Relaxed structures from a DFT study of O2 on S's site in free-standing monolayer 1T-PtS2

They can include metastable forms and reference structures, such as a clean host or a free molecule. Learned potentials proposed many of the starting structures, and made any amorphous part.

A slab (O2Pt25S49, charge -1, net moment 1 μB), relaxed in r2SCAN+rVV10:
76
Lattice="17.6178 0 0 -8.8089 15.2574 0 0 0 18" pbc="T T F"
O 0.816 3.613 7.344
S -0.504 4.373 7.653
S 1.872 0.881 7.86
S 15.838 1.005 7.882
S 3.659 4.031 7.979
S 1.756 7.13 7.967
S 3.535 10.167 8.048
S 5.293 13.213 8.025
S 8.822 13.213 8.046
S 5.343 0.998 8.109
S 12.305 1.036 8.08
S 7.083 4.051 8.149
S 13.994 4.094 8.069
S 5.321 7.117 8.077
S 12.288 7.144 8.145
S -1.852 7.201 8.056
S -3.537 10.185 8.148
S -0.023 10.185 8.091
S 7.056 10.155 8.093
S 10.575 10.157 8.13
S -5.255 13.193 8.104
S -1.756 13.224 8.144
S 1.758 13.229 8.093
S 8.814 1.02 8.157
S 10.55 4.071 8.168
S 8.811 7.114 8.158
Pt 1.846 2.946 8.993
Pt 0.025 0.054 9.105
Pt -1.748 3.084 9.095
Pt 14.12 0.012 9.231
Pt -0.056 6.099 9.154
Pt 3.502 6.059 9.226
Pt 14.073 6.104 9.339
Pt 1.763 9.141 9.276
Pt 5.283 9.148 9.319
Pt -7.052 12.233 9.338
Pt 3.539 12.204 9.301
Pt 7.059 12.234 9.299
Pt -5.267 15.243 9.293
Pt 5.294 3.031 9.353
Pt 8.815 3.042 9.419
Pt 12.342 3.044 9.374
Pt 7.037 6.095 9.376
Pt 10.565 6.102 9.412
Pt -1.767 9.167 9.367
Pt 8.803 9.167 9.375
Pt 12.322 9.169 9.396
Pt -3.518 12.209 9.391
Pt 0.014 12.202 9.36
Pt -1.745 15.249 9.397
Pt 1.779 15.252 9.362
O 0.067 2.104 9.826
S 1.668 4.943 10.288
S 7.109 14.345 10.449
S 3.398 2.047 10.484
S 14.201 2.01 10.503
S -1.727 5.051 10.474
S 0.034 8.119 10.548
S 3.497 8.091 10.507
S 5.292 11.198 10.547
S 3.583 14.243 10.546
S -7.094 14.339 10.493
S 10.596 2.009 10.643
S 5.225 5.081 10.56
S 12.354 5.075 10.631
S -3.52 8.141 10.623
S 7.023 8.146 10.601
S 10.558 8.153 10.642
S -5.294 11.211 10.63
S -1.736 11.192 10.635
S 1.788 11.16 10.56
S 8.798 11.231 10.578
S 0.032 14.223 10.63
S -3.532 14.256 10.63
S 7.038 2.019 10.656
S 8.794 5.084 10.656

A slab (O2Pt25S49, charge -1, net moment 1 μB), relaxed in HSE06:
76
Lattice="17.6268 0 0 -8.8134 15.2653 0 0 0 18" pbc="T T F"
O 0.799 3.578 7.396
S -0.524 4.331 7.694
S 1.921 0.867 7.85
S 15.869 1.026 7.926
S 13.859 4.193 7.944
S 3.645 4.037 7.988
S 1.752 7.121 7.986
S -1.847 7.2 8.037
S 5.301 13.223 8.04
S 5.359 0.999 8.093
S 8.821 1.025 8.135
S 12.317 1.039 8.064
S 7.068 4.065 8.139
S 10.526 4.087 8.13
S 5.297 7.123 8.093
S 8.785 7.137 8.142
S 12.263 7.171 8.104
S -3.542 10.186 8.126
S -0.017 10.182 8.081
S 3.535 10.172 8.059
S 7.045 10.185 8.116
S 10.557 10.178 8.122
S -5.249 13.187 8.085
S -1.748 13.225 8.123
S 1.766 13.233 8.082
S 8.819 13.227 8.059
Pt 1.865 2.9 8.998
Pt 0.069 0.069 9.096
Pt 15.816 3.094 9.111
Pt -0.074 6.091 9.145
Pt 14.13 0.026 9.219
Pt 3.496 6.059 9.224
Pt 10.596 -0.001 9.323
Pt 5.302 3.029 9.324
Pt 12.318 3.065 9.306
Pt 14.044 6.133 9.269
Pt 1.758 9.139 9.262
Pt -1.77 9.166 9.328
Pt 5.275 9.157 9.315
Pt -7.051 12.233 9.309
Pt 0.018 12.204 9.327
Pt 3.541 12.214 9.284
Pt 7.063 12.249 9.297
Pt -5.24 15.232 9.266
Pt 8.81 3.048 9.377
Pt 7.029 6.104 9.353
Pt 10.545 6.119 9.355
Pt 8.795 9.177 9.355
Pt 12.318 9.18 9.354
Pt -3.51 12.207 9.353
Pt -1.735 15.252 9.36
O 0.249 1.974 9.874
S 1.671 4.921 10.255
S 14.147 2.043 10.446
S -1.802 5.078 10.401
S -7.059 14.317 10.447
S 7.129 14.366 10.412
S 3.451 2.019 10.453
S 5.23 5.074 10.524
S 12.33 5.095 10.538
S 0.02 8.119 10.504
S 3.488 8.091 10.483
S 1.789 11.168 10.515
S 5.291 11.213 10.523
S 8.811 11.24 10.547
S 3.576 14.255 10.501
S 7.045 2.01 10.604
S 10.593 2.014 10.579
S 8.792 5.09 10.595
S -3.53 8.149 10.558
S 7.022 8.15 10.57
S 10.558 8.16 10.583
S -5.292 11.224 10.575
S -1.735 11.194 10.575
S -3.508 14.246 10.581
S 0.038 14.228 10.572

A slab (O2Pt25S49, charge -2), relaxed in r2SCAN+rVV10:
76
Lattice="17.6178 0 0 -8.8089 15.2574 0 0 0 18" pbc="T T F"
S 8.804 12.858 7.347
S 10.575 10.12 7.547
S 5.286 1.043 7.624
S 8.817 1.033 7.62
S 7.049 4.081 7.62
S 10.573 4.072 7.623
S 5.269 7.116 7.646
S 8.796 7.098 7.598
S 12.325 7.11 7.599
S 7.02 10.136 7.579
S -3.52 10.165 7.594
S 0.008 10.178 7.621
S 3.525 10.171 7.633
S -5.287 13.244 7.572
S -1.754 13.241 7.592
S 1.771 13.246 7.614
S 5.297 13.27 7.626
S 12.348 1.045 7.667
S 1.737 1.093 7.721
S 3.512 4.097 7.672
S 14.106 4.069 7.676
S -1.742 7.114 7.682
S 1.751 7.109 7.708
S 15.901 1.132 7.818
S -0.011 4.048 7.86
Pt 8.803 9.15 8.817
Pt -5.285 9.154 8.837
Pt -3.529 12.217 8.822
Pt 7.061 12.201 8.806
Pt 10.565 12.181 8.771
Pt 3.514 0.003 8.863
Pt 7.047 0.009 8.855
Pt 10.576 0.013 8.877
Pt 14.114 0.026 8.924
Pt 5.287 3.06 8.885
Pt 8.809 3.059 8.87
Pt 12.332 3.065 8.911
Pt -3.535 6.132 8.896
Pt 3.52 6.119 8.939
Pt 7.042 6.106 8.874
Pt 10.566 6.107 8.857
Pt -1.762 9.175 8.875
Pt 1.762 9.175 8.897
Pt 5.277 9.154 8.882
Pt 0.003 12.223 8.852
Pt 3.536 12.225 8.859
Pt 8.809 15.243 8.857
Pt 1.814 3.08 9.013
Pt -0.005 6.126 8.997
Pt 15.805 3.136 9.088
S 8.819 11.184 10.029
S -7.081 14.19 10.019
S 7.056 2.032 10.116
S 10.554 2.039 10.134
S 5.298 5.09 10.146
S 8.81 5.093 10.115
S 12.317 5.116 10.132
S -3.521 8.175 10.131
S 7.053 8.15 10.103
S 10.568 8.154 10.078
S -5.285 11.205 10.069
S -1.769 11.218 10.09
S 1.764 11.221 10.109
S 5.289 11.211 10.112
S -3.517 14.227 10.085
S -0.005 14.245 10.104
S 3.515 14.235 10.124
S 7.102 14.216 10.066
S 3.586 2.007 10.165
S 14.033 2.036 10.226
S -1.822 5.212 10.249
S -0.007 8.207 10.168
S 3.504 8.174 10.18
O 0.596 2.072 10.314
S 1.779 5.131 10.251
O -0.542 2.722 10.653

A slab (O2Pt25S49, charge -2), relaxed in r2SCAN+rVV10:
76
Lattice="17.6178 0 0 -8.8089 15.2574 0 0 0 18" pbc="T T F"
S 5.291 1.007 7.52
S 8.819 1.016 7.539
S 3.547 4.085 7.529
S 7.067 4.086 7.516
S 10.562 4.075 7.53
S 8.788 7.126 7.545
S 12.318 7.116 7.529
S 10.562 10.136 7.514
S -3.522 10.156 7.538
S -5.278 13.217 7.519
S -1.757 13.216 7.528
S 8.804 13.183 7.524
S 1.753 1.016 7.561
S 12.35 1.016 7.592
S 14.097 4.063 7.587
S -1.756 7.099 7.591
S 1.742 7.082 7.619
S 5.285 7.144 7.567
S 7.02 10.149 7.564
S 0.004 10.157 7.563
S 3.524 10.167 7.586
S 1.773 13.221 7.564
S 5.305 13.254 7.618
S 15.889 1.076 7.727
S -0.037 4.005 7.727
Pt 10.572 -0.001 8.81
Pt 1.813 3.043 8.824
Pt 5.285 3.049 8.771
Pt 8.807 3.052 8.78
Pt 12.313 3.059 8.818
Pt 3.499 6.072 8.841
Pt 7.031 6.099 8.797
Pt 10.563 6.103 8.784
Pt 14.074 6.11 8.818
Pt -1.764 9.148 8.809
Pt 1.758 9.144 8.827
Pt 12.327 9.148 8.779
Pt 5.277 9.154 8.836
Pt 8.8 9.162 8.796
Pt -3.523 12.198 8.773
Pt 0.002 12.2 8.796
Pt 3.528 12.208 8.827
Pt 7.058 12.236 8.838
Pt 10.569 12.2 8.77
Pt -8.78 15.208 8.821
Pt -5.275 15.246 8.778
Pt -1.759 15.253 8.773
Pt 14.098 0.016 8.884
Pt -0.016 6.086 8.884
Pt 15.784 3.09 8.976
O 0.462 1.772 10.006
S 3.562 2.008 10.035
S 7.043 2.03 10.017
S 5.282 5.066 10.04
S 8.801 5.082 10.029
S 10.566 8.139 10.028
S -3.539 8.153 10.049
S -5.287 11.187 10.016
S -1.766 11.192 10.036
S 8.82 11.194 10.037
S -7.009 14.212 10.035
S -3.509 14.226 10.019
S -0.009 14.235 10.036
S 10.546 2.034 10.05
S 14.007 2.039 10.15
S 1.733 5.04 10.131
S 12.313 5.093 10.055
S 3.515 8.147 10.09
S 7.047 8.132 10.056
S -0.008 8.153 10.081
S 1.761 11.185 10.061
S 5.271 11.185 10.088
S 3.504 14.232 10.081
S 7.072 14.284 10.128
S -1.813 5.156 10.15
O -0.646 2.41 10.486

A slab (O2Pt25S49, charge -2, net moment 2 μB), relaxed in r2SCAN+rVV10:
76
Lattice="17.6178 0 0 -8.8089 15.2574 0 0 0 18" pbc="T T F"
S 5.299 1.023 7.531
S 8.831 1.022 7.546
S 10.568 4.078 7.546
S 12.324 7.113 7.534
S -3.485 10.175 7.524
S -0.025 10.185 7.547
S 10.562 10.155 7.527
S -5.275 13.217 7.523
S -1.745 13.189 7.522
S 8.792 13.17 7.531
S 1.781 1.027 7.562
S 12.357 1.021 7.603
S 3.521 4.094 7.58
S 7.054 4.085 7.557
S 14.104 4.063 7.589
S -1.744 7.107 7.601
S 1.75 7.094 7.632
S 5.268 7.133 7.609
S 8.793 7.13 7.569
S 3.532 10.174 7.602
S 7.023 10.173 7.592
S 1.781 13.226 7.574
S 5.306 13.256 7.623
S 15.891 1.087 7.722
S -0.031 4.018 7.726
Pt 7.057 0.012 8.783
Pt 10.578 0.004 8.819
Pt 1.806 3.028 8.844
Pt 5.293 3.047 8.8
Pt 8.808 3.051 8.799
Pt 12.32 3.063 8.826
Pt 7.042 6.106 8.826
Pt 10.566 6.115 8.798
Pt 14.081 6.118 8.817
Pt 1.766 9.149 8.843
Pt 12.321 9.15 8.783
Pt -1.756 9.156 8.812
Pt 8.812 9.162 8.814
Pt -7.043 12.201 8.773
Pt -3.514 12.201 8.774
Pt 0.008 12.205 8.802
Pt 3.533 12.214 8.84
Pt 7.06 12.226 8.847
Pt -8.767 15.233 8.815
Pt -5.262 15.247 8.784
Pt 14.106 0.022 8.888
Pt -0.008 6.093 8.894
Pt 3.511 6.096 8.868
Pt 5.275 9.158 8.859
Pt 15.79 3.102 8.974
O 0.492 1.814 10.005
S -3.537 8.159 10.046
S -5.277 11.191 10.015
S -1.762 11.197 10.037
S -7.009 14.213 10.028
S -3.502 14.227 10.021
S -0.005 14.241 10.04
S 3.571 2.004 10.053
S 10.554 2.039 10.059
S 7.055 2.06 10.06
S 14.017 2.05 10.15
S 1.757 5.051 10.132
S 5.297 5.075 10.079
S 8.809 5.089 10.056
S 12.316 5.104 10.053
S -1.819 5.163 10.149
S 3.551 8.126 10.137
S 7.051 8.132 10.086
S 10.551 8.126 10.066
S -0.009 8.16 10.089
S 1.758 11.196 10.065
S 5.285 11.198 10.102
S 8.834 11.194 10.052
S 3.512 14.243 10.092
S 7.086 14.265 10.11
O -0.624 2.46 10.477

A slab (O2Pt25S49, charge -2), relaxed in r2SCAN+rVV10:
76
Lattice="17.6178 0 0 -8.8089 15.2574 0 0 0 18" pbc="T T F"
S 1.753 1.003 7.058
S 5.295 1.018 7.12
S 12.317 1.017 7.141
S 15.839 1.001 7.068
S -0.02 4.109 7.054
S 3.535 4.076 7.121
S 14.072 4.07 7.135
S -1.781 7.127 7.142
S -5.295 13.178 7.121
S -1.767 13.218 7.149
S 5.281 13.214 7.148
S 8.807 13.196 7.123
S 8.804 1.022 7.163
S 7.078 4.094 7.156
S 10.55 4.073 7.166
S 1.771 7.123 7.158
S 5.3 7.143 7.175
S 8.801 7.123 7.2
S 12.306 7.13 7.17
S 7.032 10.125 7.165
S 10.564 10.141 7.17
S -3.537 10.162 7.163
S -0.002 10.17 7.16
S 3.525 10.167 7.178
S 1.759 13.225 7.156
Pt 3.506 0.004 8.349
Pt 17.606 0.012 8.287
Pt -1.74 3.04 8.285
Pt 1.716 3.06 8.301
Pt 10.569 0.003 8.402
Pt 14.099 0.006 8.359
Pt 5.268 3.048 8.39
Pt 12.35 3.049 8.401
Pt 8.804 3.053 8.417
Pt -3.511 6.08 8.402
Pt -0.012 6.098 8.36
Pt 3.494 6.078 8.416
Pt 7.032 6.102 8.435
Pt 10.577 6.094 8.431
Pt 1.758 9.148 8.412
Pt -1.769 9.152 8.403
Pt 5.277 9.155 8.435
Pt 8.8 9.165 8.435
Pt 12.326 9.151 8.422
Pt -3.534 12.203 8.395
Pt -0.005 12.207 8.402
Pt 3.524 12.21 8.407
Pt 7.05 12.235 8.405
Pt 10.557 12.224 8.398
Pt -1.771 15.256 8.395
O -0.016 2.051 9.123
S 3.447 2.04 9.471
S 14.167 2.028 9.598
S -1.716 5.023 9.607
S 1.681 5.037 9.63
S -0.009 8.124 9.643
S 8.801 11.222 9.649
S -3.551 14.249 9.625
S -0.007 14.239 9.65
S -7.079 14.308 9.597
S 3.531 14.251 9.639
S 7.068 14.328 9.614
S 7.031 2.031 9.651
S 10.575 2.031 9.654
S 5.253 5.064 9.653
S 8.807 5.078 9.673
S 12.358 5.07 9.656
S -3.52 8.137 9.657
S 3.512 8.142 9.677
S 7.036 8.14 9.683
S 10.569 8.14 9.676
S -5.287 11.194 9.655
S -1.764 11.192 9.651
S 1.753 11.192 9.655
S 5.277 11.198 9.666
O 3.474 2.029 10.946

A slab (O2Pt25S49, charge +2), relaxed in HSE06:
76
Lattice="17.6268 0 0 -8.8134 15.2653 0 0 0 18" pbc="T T F"
O 0.771 3.605 7.358
S -0.502 4.399 7.642
S 1.926 0.888 7.832
S 15.832 1.016 7.886
S 3.656 4.019 7.987
S 1.744 7.132 8.008
S 5.279 13.256 8.036
S 8.844 13.266 8.045
S 5.363 0.991 8.126
S 12.278 1.038 8.112
S 14.055 4.048 8.144
S 5.309 7.127 8.062
S -1.847 7.164 8.117
S -0.03 10.193 8.138
S 3.516 10.194 8.067
S 7.064 10.196 8.086
S 10.599 10.181 8.133
S -5.232 13.203 8.105
S 1.742 13.243 8.131
S 8.816 1.008 8.191
S 7.075 4.048 8.15
S 10.572 4.062 8.192
S 8.829 7.121 8.152
S 12.33 7.118 8.178
S -3.519 10.182 8.179
S -1.749 13.227 8.189
Pt 1.864 2.949 8.965
Pt 0.049 0.093 9.056
Pt -1.704 3.024 9.14
Pt 14.105 0.03 9.239
Pt -0.048 6.083 9.199
Pt 3.521 6.067 9.203
Pt 5.305 3.033 9.338
Pt 7.043 6.11 9.337
Pt 1.766 9.151 9.294
Pt 5.289 9.168 9.286
Pt 8.814 9.177 9.34
Pt -7.048 12.24 9.303
Pt 3.544 12.221 9.293
Pt 7.072 12.255 9.257
Pt -5.251 15.247 9.281
Pt 8.808 3.049 9.407
Pt 12.318 3.041 9.401
Pt 10.566 6.106 9.4
Pt 14.083 6.083 9.379
Pt -1.772 9.162 9.391
Pt 12.331 9.166 9.391
Pt -3.52 12.211 9.395
Pt 0.014 12.209 9.388
Pt -1.746 15.253 9.417
Pt 1.762 15.256 9.39
O 0.088 2.107 9.742
S 1.717 4.924 10.267
S 14.199 2.027 10.45
S -7.106 14.343 10.43
S 7.134 14.364 10.392
S 3.413 2.051 10.453
S -1.712 4.996 10.487
S 5.242 5.096 10.515
S 0.038 8.08 10.491
S 3.525 8.087 10.466
S 7.029 8.161 10.536
S 5.322 11.219 10.494
S 8.803 11.244 10.52
S 3.584 14.243 10.538
S 7.039 2.036 10.628
S 10.575 2.022 10.638
S 8.784 5.103 10.611
S 12.338 5.076 10.637
S -3.534 8.115 10.603
S 10.552 8.157 10.602
S -5.324 11.219 10.589
S -1.749 11.187 10.633
S 1.816 11.171 10.551
S 0.023 14.226 10.642
S -3.543 14.254 10.618

A slab (O2Pt25S49), relaxed in HSE06:
76
Lattice="17.6268 0 0 -8.8134 15.2653 0 0 0 18" pbc="T T F"
S 1.78 1.002 7.061
S 15.837 1.007 7.074
S -0.031 4.117 7.055
S 5.302 1.023 7.173
S 8.814 1.026 7.217
S 12.326 1.027 7.191
S 3.481 4.059 7.215
S 7.071 4.092 7.221
S 10.586 4.075 7.242
S 14.132 4.052 7.23
S -1.78 7.135 7.186
S 1.771 7.135 7.186
S 5.283 7.122 7.243
S 12.339 7.119 7.241
S -3.532 10.172 7.217
S -0.002 10.179 7.21
S 3.529 10.177 7.22
S 7.053 10.186 7.248
S 10.567 10.181 7.244
S -5.292 13.181 7.168
S -1.764 13.231 7.207
S 1.762 13.232 7.209
S 5.287 13.219 7.19
S 8.81 13.274 7.233
S 8.814 7.13 7.26
Pt -0.003 0.076 8.311
Pt -1.706 3.021 8.31
Pt 1.683 3.022 8.307
Pt 7.046 0.004 8.428
Pt 10.579 0.004 8.432
Pt 14.109 0.008 8.376
Pt 12.363 3.049 8.44
Pt 5.268 3.054 8.425
Pt -3.511 6.091 8.437
Pt -0.007 6.101 8.369
Pt 3.503 6.091 8.435
Pt -1.764 9.157 8.431
Pt 1.76 9.157 8.431
Pt -7.061 12.234 8.436
Pt -3.531 12.211 8.427
Pt -0.001 12.215 8.434
Pt 3.527 12.217 8.433
Pt 7.055 12.24 8.442
Pt -5.299 15.261 8.367
Pt 8.816 3.056 8.452
Pt 7.046 6.108 8.469
Pt 10.582 6.106 8.473
Pt -5.289 9.161 8.456
Pt 5.284 9.163 8.459
Pt 8.811 9.169 8.478
O -0.002 2.046 9.14
S 3.448 2.025 9.486
S 14.184 2.027 9.602
S -1.717 5.027 9.597
S 1.702 5.025 9.594
S -0.001 8.117 9.641
S -7.082 14.321 9.596
S -3.553 14.257 9.633
S 3.546 14.263 9.642
S 7.083 14.33 9.601
S 7.033 2.042 9.653
S 10.59 2.034 9.664
S 5.266 5.074 9.669
S 8.813 5.086 9.689
S 12.362 5.077 9.678
S -3.516 8.131 9.662
S 3.511 8.128 9.662
S 7.041 8.146 9.696
S 10.58 8.147 9.694
S -5.296 11.21 9.66
S -1.765 11.197 9.659
S 1.762 11.196 9.659
S 5.291 11.213 9.665
S 8.811 11.227 9.683
S -0.004 14.253 9.657
O 3.408 2.015 10.945

A slab (O2Pt25S49, charge -1, net moment 1 μB), relaxed in HSE06:
76
Lattice="17.6268 0 0 -8.8134 15.2653 0 0 0 18" pbc="T T F"
S 1.724 1.027 7.129
S 15.799 0.985 7.081
S -0.035 4.061 7.128
S 3.667 4.155 7.074
S 5.292 1.024 7.152
S 8.808 1.03 7.186
S 12.309 1.026 7.169
S 7.113 4.11 7.175
S 10.589 4.089 7.221
S 14.116 4.066 7.221
S -1.785 7.117 7.198
S 1.765 7.12 7.172
S 5.317 7.146 7.199
S 8.841 7.146 7.241
S -3.539 10.167 7.219
S -0.014 10.166 7.187
S 3.529 10.167 7.191
S 7.066 10.179 7.226
S -5.309 13.185 7.176
S -1.779 13.224 7.181
S 1.749 13.224 7.175
S 5.277 13.204 7.169
S 8.814 13.253 7.221
S 12.35 7.126 7.25
S 10.577 10.188 7.253
Pt 17.569 0.063 8.332
Pt 15.882 2.979 8.332
Pt 1.73 3.057 8.345
Pt 3.503 0.023 8.371
Pt 7.038 0.003 8.398
Pt 12.35 3.043 8.427
Pt 5.305 3.068 8.378
Pt 8.823 3.057 8.426
Pt -0.001 6.082 8.38
Pt 3.535 6.104 8.39
Pt 7.065 6.118 8.433
Pt -1.766 9.149 8.427
Pt 1.757 9.148 8.406
Pt 5.289 9.166 8.435
Pt -7.066 12.243 8.449
Pt -3.538 12.215 8.419
Pt -0.012 12.207 8.405
Pt 3.513 12.206 8.406
Pt 7.044 12.232 8.428
Pt 1.749 15.261 8.404
Pt 5.262 15.253 8.368
Pt -3.508 6.082 8.451
Pt 10.589 6.109 8.467
Pt -5.286 9.163 8.467
Pt 8.817 9.175 8.472
O -0.214 1.92 9.239
S 3.488 2.075 9.461
S 7.047 2.031 9.632
S 10.58 2.016 9.649
S 14.129 1.996 9.606
S -1.718 5.004 9.61
S 1.762 5.063 9.578
S 5.291 5.086 9.62
S 0.005 8.119 9.63
S 3.513 8.139 9.642
S -1.765 11.198 9.644
S 1.749 11.19 9.631
S -0.015 14.244 9.627
S 3.511 14.243 9.624
S -7.098 14.336 9.603
S -3.55 14.266 9.615
S 7.03 14.297 9.604
S 8.816 5.083 9.668
S 12.356 5.063 9.678
S -3.51 8.132 9.675
S 7.041 8.149 9.676
S 10.581 8.147 9.7
S -5.291 11.217 9.671
S 5.271 11.212 9.651
S 8.796 11.23 9.682
O 3.539 2.051 10.926

A slab (O2Pt25S49, charge -2), relaxed in HSE06:
76
Lattice="17.6268 0 0 -8.8134 15.2653 0 0 0 18" pbc="T T F"
S 3.972 4.326 6.974
S 5.277 1.019 7.267
S 8.807 1.034 7.302
S 12.3 1.024 7.314
S 15.767 0.968 7.276
S 7.159 4.126 7.255
S 10.601 4.104 7.347
S 1.753 7.109 7.288
S 5.353 7.18 7.28
S -0.028 10.156 7.311
S 3.532 10.164 7.309
S -5.325 13.193 7.341
S -1.794 13.216 7.304
S 1.738 13.217 7.293
S 5.27 13.198 7.314
S 1.667 1.066 7.378
S -0.031 3.994 7.376
S 14.119 4.074 7.384
S -1.788 7.099 7.365
S 12.369 7.132 7.413
S 8.88 7.169 7.359
S -3.543 10.165 7.374
S 7.084 10.183 7.352
S 10.593 10.203 7.415
S 8.821 13.253 7.383
Pt 5.342 3.09 8.44
Pt 3.578 6.122 8.45
Pt 7.03 0.007 8.51
Pt 3.491 0.052 8.53
Pt 17.515 0.051 8.546
Pt 15.844 2.938 8.548
Pt 8.83 3.062 8.543
Pt 0.012 6.062 8.541
Pt 7.087 6.131 8.518
Pt 1.756 9.139 8.52
Pt -0.022 12.202 8.526
Pt 3.499 12.196 8.533
Pt 5.23 15.235 8.536
Pt 1.734 15.255 8.531
Pt 12.337 3.039 8.574
Pt 1.749 3.069 8.568
Pt -3.502 6.076 8.627
Pt 10.6 6.114 8.608
Pt -1.764 9.143 8.574
Pt -5.279 9.168 8.633
Pt 5.297 9.172 8.552
Pt 8.827 9.182 8.612
Pt -3.544 12.222 8.566
Pt 7.034 12.224 8.574
Pt -7.068 12.255 8.623
O -0.492 1.757 9.591
S 3.532 2.142 9.563
S 7.049 2.03 9.744
S 1.837 5.086 9.679
S 5.317 5.1 9.678
S -0.029 14.238 9.746
S -3.544 14.28 9.746
S 10.571 1.998 9.79
S 14.067 1.97 9.786
S -1.713 4.994 9.793
S 8.813 5.085 9.78
S 12.347 5.053 9.835
S -3.501 8.136 9.843
S 0.019 8.12 9.763
S 3.513 8.141 9.755
S 7.042 8.146 9.788
S -5.283 11.226 9.838
S -1.763 11.2 9.781
S 1.738 11.18 9.751
S 5.251 11.216 9.794
S 8.783 11.229 9.838
S 3.471 14.22 9.77
S 6.976 14.256 9.785
S -7.103 14.35 9.783
S 10.581 8.149 9.854
O 3.694 2.125 11.026

A slab (O2Pt25S49, charge -2), relaxed in HSE06:
76
Lattice="17.6268 0 0 -8.8134 15.2653 0 0 0 18" pbc="T T F"
S 8.805 12.74 7.311
S 8.801 7.082 7.644
S 12.329 7.107 7.648
S 7.019 10.114 7.61
S 10.586 10.103 7.582
S -3.525 10.166 7.632
S -5.293 13.253 7.605
S -1.756 13.253 7.627
S 1.769 13.258 7.649
S 5.287 1.05 7.675
S 8.82 1.038 7.668
S 12.352 1.051 7.716
S 3.506 4.098 7.741
S 7.047 4.078 7.681
S 10.583 4.068 7.683
S 14.118 4.064 7.741
S -1.743 7.116 7.731
S 5.272 7.11 7.695
S 0.007 10.184 7.659
S 3.528 10.172 7.669
S 5.295 13.276 7.653
S 1.731 1.118 7.799
S 1.751 7.113 7.758
S 15.909 1.15 7.879
S -0.006 4.062 7.933
Pt 8.808 9.14 8.83
Pt -3.533 12.223 8.834
Pt 7.06 12.178 8.793
Pt 10.568 12.165 8.764
Pt -0.004 0.01 8.896
Pt 3.509 0.002 8.887
Pt 7.048 0.009 8.878
Pt 10.581 0.012 8.899
Pt 14.125 0.022 8.943
Pt 5.289 3.06 8.925
Pt 8.813 3.057 8.906
Pt 12.339 3.064 8.949
Pt -3.536 6.136 8.928
Pt 7.046 6.104 8.908
Pt 10.572 6.106 8.892
Pt -1.763 9.183 8.895
Pt 1.762 9.183 8.918
Pt 5.281 9.158 8.902
Pt 12.338 9.156 8.86
Pt 0.001 12.231 8.866
Pt 3.536 12.232 8.87
Pt -0.004 6.141 9.036
Pt 3.522 6.126 8.973
Pt -1.806 3.15 9.145
Pt 1.81 3.094 9.084
S 8.821 11.179 10.003
S -7.096 14.178 9.993
S 7.111 14.193 10.031
S 7.058 2.027 10.128
S 10.56 2.034 10.145
S 8.814 5.093 10.132
S 12.326 5.121 10.149
S -3.521 8.183 10.134
S 7.057 8.155 10.107
S 10.572 8.157 10.083
S -5.281 11.209 10.067
S -1.771 11.228 10.084
S 1.763 11.231 10.103
S 5.284 11.217 10.105
S -3.521 14.228 10.082
S -0.006 14.249 10.102
S 3.516 14.236 10.119
S 3.59 2.004 10.183
S 14.042 2.032 10.236
S 5.299 5.096 10.166
S -0.007 8.227 10.175
S 3.507 8.182 10.18
S -1.825 5.233 10.269
S 1.786 5.168 10.278
O 0.617 2.16 10.402
O -0.535 2.802 10.689

A slab (O2Pt25S49, charge -1, net moment 1 μB), relaxed in HSE06:
76
Lattice="17.6268 0 0 -8.8134 15.2653 0 0 0 18" pbc="T T F"
S 8.802 13.088 7.504
S 5.303 1.033 7.588
S 8.829 1.028 7.596
S 12.36 1.031 7.643
S 1.785 1.053 7.627
S 3.504 4.092 7.646
S 7.05 4.088 7.597
S 10.576 4.078 7.592
S 14.112 4.068 7.632
S -1.742 7.117 7.64
S 5.27 7.127 7.636
S 8.796 7.121 7.591
S 12.328 7.122 7.574
S 10.571 10.148 7.561
S -3.516 10.17 7.578
S 0.014 10.177 7.61
S 3.531 10.18 7.63
S 7.03 10.167 7.607
S -5.281 13.232 7.565
S -1.746 13.237 7.581
S 1.78 13.243 7.61
S 5.304 13.268 7.641
S 1.755 7.11 7.671
S 15.899 1.111 7.766
S -0.022 4.043 7.777
Pt 7.061 0.005 8.811
Pt 10.585 0.01 8.839
Pt 5.293 3.058 8.828
Pt 8.814 3.061 8.82
Pt 12.332 3.068 8.849
Pt -3.537 6.129 8.834
Pt 7.046 6.111 8.838
Pt 10.569 6.114 8.812
Pt -5.288 9.162 8.799
Pt -1.758 9.169 8.832
Pt 8.81 9.159 8.811
Pt -3.518 12.214 8.794
Pt 0.009 12.221 8.822
Pt 3.537 12.227 8.845
Pt 7.062 12.216 8.829
Pt 10.58 12.197 8.776
Pt -8.78 15.251 8.82
Pt -5.271 15.259 8.811
Pt 14.12 0.027 8.895
Pt 1.801 3.041 8.903
Pt -0.005 6.113 8.92
Pt 3.519 6.108 8.887
Pt 1.765 9.168 8.859
Pt 5.284 9.164 8.859
Pt 15.809 3.127 9.006
S 7.058 2.034 10.041
S 8.816 5.094 10.048
S -3.533 8.168 10.049
S 10.58 8.151 10.03
S -5.276 11.199 10.019
S -1.762 11.21 10.038
S 8.833 11.193 10.025
S -7.032 14.211 10.003
S -3.506 14.235 10.029
S 0 14.252 10.047
O 0.536 1.947 10.074
S 3.576 2.009 10.068
S 10.562 2.046 10.061
S 14.036 2.056 10.143
S 1.769 5.088 10.143
S 5.299 5.082 10.078
S 12.324 5.115 10.052
S -1.82 5.191 10.15
S 7.058 8.147 10.065
S -0.005 8.182 10.093
S 3.52 8.158 10.103
S 1.765 11.212 10.062
S 5.29 11.208 10.08
S 7.097 14.246 10.06
S 3.519 14.25 10.079
O -0.579 2.599 10.496
